Relaxed surfaces of BaZnO2 (P3121)

Miller indices refer to the conventional cell with roughly a = 5.8 Å, c = 6.7 Å. A slab's termination, or an adsorbate's site, needn't be the most stable one. Unless it was free, the lattice is the bulk crystal's, which may come from another functional.

A (01-12) slab (12 Ba, 24 O and 12 Zn atoms), relaxed in PBEsol:
48
Lattice="5.8432 0 0 0 12.1246 0 0 0 26.7143" pbc="T T F"
O 3.259 2.542 8.254
O 0.748 10.7 8.463
Ba 1.947 4.505 8.93
Ba 1.914 0.701 9.1
O 4.428 5.121 9.311
Ba 2.026 8.806 9.295
Zn 5.004 10.488 9.263
Zn 4.586 3.064 9.417
Zn 5.134 6.778 9.524
O 4.625 8.539 9.56
O 0.469 2.719 10.147
O 3.636 11.184 10.298
O 1.01 6.511 10.504
O 3.453 3.025 11.29
Zn 1.694 2.492 11.727
O 1.632 9.19 11.803
Zn 2.388 10.948 11.889
O 1.513 0.506 12.014
Ba 4.771 0.926 12.029
Ba 5.026 4.837 11.989
Zn 1.778 7.214 12.127
Ba 4.901 8.909 12.157
O 3.464 6.816 12.976
O 0.755 3.115 13.304
O 3.677 10.782 13.411
O 0.543 7.081 13.738
Ba 1.979 4.989 14.557
Zn 4.7 6.684 14.587
Ba 1.849 0.847 14.685
O 4.434 1.267 14.7
Ba 2.105 9.061 14.726
Zn 5.31 2.95 14.826
O 4.554 4.707 14.911
Zn 4.615 11.406 14.987
O 0.532 10.872 15.425
O 3.932 7.386 16.21
O 0.715 2.714 16.416
O 3.39 11.178 16.567
O 1.703 5.358 17.155
Zn 2.212 7.119 17.19
Zn 1.665 10.834 17.297
Ba 4.948 5.092 17.419
O 1.506 8.777 17.403
Zn 2.082 3.409 17.451
Ba 4.836 1.072 17.615
Ba 4.868 9.392 17.785
O 3.67 3.198 18.251
O 0.338 11.355 18.461

A (02-21) slab (30 Ba, 60 O and 30 Zn atoms), relaxed in PBEsol with the first 34 atoms held:
120
Lattice="11.6863 0 0 -2.9216 14.2802 0 0 0 27.6299" pbc="T T F"
O 3.437 1.81 11.926
O 9.281 1.81 11.926
Zn 1.708 1.049 12.244
Zn 7.552 1.049 12.244
Zn -0.495 5.956 12.632
Zn 5.348 5.956 12.632
Zn 1.708 10.862 13.019
Zn 7.552 10.862 13.019
O 3.437 10.101 13.338
O 9.281 10.101 13.338
O 0.82 4.865 13.706
O 6.663 4.865 13.706
Ba 4.943 2.834 13.815
Ba 10.786 2.834 13.815
O -1.335 7.263 13.753
O 4.508 7.263 13.753
Ba -1.011 12.331 13.755
Ba 4.832 12.331 13.755
O 0.82 0.803 13.924
O 6.663 0.803 13.924
Ba 1.911 7.616 13.875
Ba 7.754 7.616 13.875
O 1.586 12.685 13.877
O 7.429 12.685 13.877
O 0.516 9.847 14.292
O 6.359 9.847 14.292
Zn -1.213 9.085 14.61
Zn 4.63 9.085 14.61
Zn 2.426 13.992 14.998
Zn 8.269 13.992 14.998
Zn 1.708 4.619 15.385
Zn 7.552 4.619 15.385
O 3.437 3.857 15.704
O 9.281 3.857 15.704
Zn 2.48 4.235 8.554
O 6.423 8.511 8.738
O 0.698 8.704 8.667
Zn 4.662 9.11 8.698
Zn -1.073 9.202 8.684
O 3.676 2.973 8.86
O 1.284 5.462 8.859
Ba 10.21 5.491 8.919
Ba 1.831 10.918 8.918
O 9.618 2.991 9.047
Ba 7.625 10.819 8.955
Ba 8.142 1.111 9.081
Ba 2.11 0.845 9.154
O 7.644 5.564 9.245
Ba 5.231 5.914 9.157
O 4.313 10.884 9.245
O -1.567 10.962 9.187
O 6.629 13.276 9.236
O 0.755 13.286 9.269
O 3.536 7.828 9.547
O 9.476 8.011 9.63
Zn 1.643 7.332 9.661
Zn 7.678 7.424 9.842
Zn 5.281 12.251 10.21
Zn -0.551 12.18 10.275
Zn 4.632 2.831 10.645
Zn 10.58 2.787 10.638
O 6.357 2.018 10.873
O 0.644 2.096 10.939
O 0.819 11.098 11.331
O 6.663 11.114 11.334
Ba 7.812 4.257 11.388
O 4.533 4.663 11.414
O -1.387 13.523 11.385
O 4.492 13.495 11.442
Ba 1.88 4.4 11.508
O 10.424 4.629 11.498
O 0.939 6.989 11.528
O 6.624 7.081 11.54
Ba 7.708 13.819 11.501
Ba 1.933 13.852 11.496
Ba -0.793 9.008 11.575
Ba 4.985 9.078 11.57
O 10.427 1.042 16.13
Ba 1.878 1.266 16.121
Ba -1.061 6.114 16.116
Ba 4.861 6.112 16.149
Ba 2.039 10.91 16.06
Ba 7.984 10.901 16.058
O 3.71 12.871 16.082
O -1.988 12.955 16.104
O 4.532 1.002 16.216
Ba 7.817 1.411 16.237
O 7.409 6.45 16.172
O 1.543 6.431 16.258
O 9.593 8.808 16.301
O 3.733 8.882 16.293
O 0.647 3.579 16.698
O 6.356 3.648 16.756
Zn 4.632 2.835 16.981
Zn 10.585 2.881 16.996
Zn 8.188 7.669 17.429
Zn 2.381 7.791 17.352
Zn 4.75 12.526 17.785
O 6.535 11.9 18
Zn -1.278 12.622 17.967
O 0.62 12.156 18.084
O 7.649 0.104 18.381
O 9.544 6.608 18.379
O 3.679 6.726 18.379
O 7.219 8.981 18.442
O 1.367 9.083 18.374
Ba 2.139 4.841 18.465
Ba 2.314 14.055 18.489
O 9.62 2.656 18.582
Ba 8.132 4.526 18.562
Ba 10.216 0.163 18.698
Ba -1.115 9.002 18.705
Ba 4.73 9.173 18.672
O 1.281 0.217 18.768
O 3.683 2.698 18.771
Zn 1.725 10.852 18.93
O 3.49 11.449 18.897
Zn 7.704 10.745 18.95
O -2.214 11.246 18.963
Zn 2.477 1.443 19.074

A (11-22) slab (15 Ba, 30 O and 15 Zn atoms), relaxed in PBEsol with the first 22 atoms held:
60
Lattice="8.8725 0 0 0 10.1206 0 0 0 26.7202" pbc="T T F"
O 5.106 5.678 11.341
Zn 3.899 7.162 11.467
Ba 8.202 1.751 11.619
O 1.707 2.931 11.845
O 2.14 7.19 12.225
Zn 0.3 8.019 12.2
O 5.034 8.609 12.297
Ba 4.603 3.31 12.352
O 7.213 4.442 13.186
Ba 0.932 5.06 13.168
O 6.275 1.511 13.384
Zn 5.101 0 13.473
O 3.181 0.618 13.54
Zn 1.975 2.101 13.665
Ba 6.278 6.811 13.818
O 8.655 7.991 14.044
O 0.216 2.129 14.423
Zn 7.249 2.959 14.398
O 3.11 3.549 14.496
Ba 2.679 8.37 14.55
Ba 7.88 0 15.367
O 5.289 9.503 15.384
Ba 8.723 3.239 8.04
O 8.453 8.41 8.377
O 1.852 4.497 8.815
Ba 4.368 5.176 8.985
O 1.069 1.525 9.145
Zn 8.861 10.07 9.071
O 6.987 0.762 9.413
Ba 1.188 6.957 9.432
Zn 5.815 2.137 9.494
O 3.786 7.625 9.543
O 6.928 3.793 9.741
O 4.083 2.524 9.95
Zn 2.166 2.971 9.962
Ba 6.446 8.378 9.978
Ba 2.869 10.102 10.886
O 0.412 9.592 11.108
Zn 7.014 5.09 11.235
O 8.158 6.616 11.186
O 4.313 6.548 15.452
Zn 3.152 5.087 15.677
O 1.253 5.749 15.774
Ba 4.408 1.73 15.851
Zn 0.003 7.2 15.898
O 6.708 3.04 16.244
O 7.082 7.089 16.424
Zn 5.332 8.048 16.636
Ba 0.765 3.326 16.682
O 1.191 8.718 16.759
Zn 1.243 0.229 17.663
O 8.426 1.141 17.705
O 2.528 1.587 17.693
O 3.171 4.507 17.659
Ba 5.804 5.273 17.675
Zn 6.869 2.023 18.033
Ba 2.389 6.905 18.216
O 4.603 7.456 18.257
Zn 3.671 2.859 18.513
O 5.476 2.788 18.912

A (10-10) slab (9 Ba, 18 O and 9 Zn atoms), relaxed in PBEsol with the first 16 atoms held:
36
Lattice="5.8432 0 0 0 6.6768 0 0 0 30.6304" pbc="T T F"
O 4.508 5.276 12.371
Ba 1.911 5.564 12.61
O 3.437 1.401 12.989
Zn 1.708 2.226 12.96
Zn 4.63 0 13.818
O 0.516 0.825 13.79
Ba 4.832 3.338 14.169
O 1.586 3.626 14.408
O 3.741 5.852 15.302
Ba 2.022 1.113 15.919
Zn 2.426 4.451 15.919
O 3.741 3.051 16.537
O 1.586 5.276 17.431
Ba 4.832 5.564 17.67
O 0.516 1.401 18.049
Zn 4.63 2.226 18.021
O 0.627 1.69 7.929
Zn 4.696 1.99 8.206
Zn 1.545 0.349 8.87
O 3.306 0.968 8.929
Ba 1.941 3.547 9.101
O 4.425 3.495 9.459
O 0.89 5.831 10.171
Zn 5.323 4.478 10.794
Ba 4.922 1.099 10.961
O 0.866 3.092 11.463
Zn 1.744 0.001 18.875
O 3.47 0.828 18.876
Ba 1.881 3.334 19.215
O 4.493 3.643 19.428
O 0.901 5.901 20.412
Ba 5.04 1.086 20.961
Zn 5.246 4.436 21.016
O 0.806 3.15 21.596
O 4.263 5.587 22.161
Ba 1.934 5.129 22.553
